Relaxed crystal structures

Rb2NaAsBr6 (Fm-3m), relaxed in r2SCAN+rVV10:
{"group": "Fm-3m", "cell": {"a": 10.887}, "sites": [["Rb", "8c", 0.25, 0.25, 0.25], ["Na", "4a", 0, 0, 0], ["As", "4b", 0.5, 0.5, 0.5], ["Br", "24e", 0.2586, 0, 0]]}

Rb2CaCdBr6 (Fm-3m), relaxed in r2SCAN+rVV10:
{"group": "Fm-3m", "cell": {"a": 11.088}, "sites": [["Rb", "8c", 0.25, 0.25, 0.25], ["Ca", "4a", 0, 0, 0], ["Cd", "4b", 0.5, 0.5, 0.5], ["Br", "24e", 0.2539, 0, 0]]}

Rb2BaCaBr6 (Fm-3m), relaxed in r2SCAN+rVV10:
{"group": "Fm-3m", "cell": {"a": 11.827}, "sites": [["Rb", "8c", 0.25, 0.25, 0.25], ["Ca", "4a", 0, 0, 0], ["Ba", "4b", 0.5, 0.5, 0.5], ["Br", "24e", 0.2386, 0, 0]]}

Cs2RbAlBr6 (Fm-3m), relaxed in r2SCAN+rVV10:
{"group": "Fm-3m", "cell": {"a": 11.326}, "sites": [["Cs", "8c", 0.25, 0.25, 0.25], ["Rb", "4a", 0, 0, 0], ["Al", "4b", 0.5, 0.5, 0.5], ["Br", "24e", 0.2795, 0, 0]]}

Rb2BaMgBr6 (Fm-3m), relaxed in r2SCAN+rVV10:
{"group": "Fm-3m", "cell": {"a": 11.438}, "sites": [["Rb", "8c", 0.25, 0.25, 0.25], ["Mg", "4a", 0, 0, 0], ["Ba", "4b", 0.5, 0.5, 0.5], ["Br", "24e", 0.2305, 0, 0]]}

Cs2RbAlBr6 (I4/m), relaxed in r2SCAN+rVV10:
{"group": "I4/m", "cell": {"a": 7.945, "c": 11.493}, "sites": [["Cs", "4d", 0, 0.5, 0.25], ["Rb", "2a", 0, 0, 0], ["Al", "2b", 0, 0, 0.5], ["Br", "4e", 0, 0, 0.2807], ["Br", "8h", 0.3239, 0.2395, 0]]}
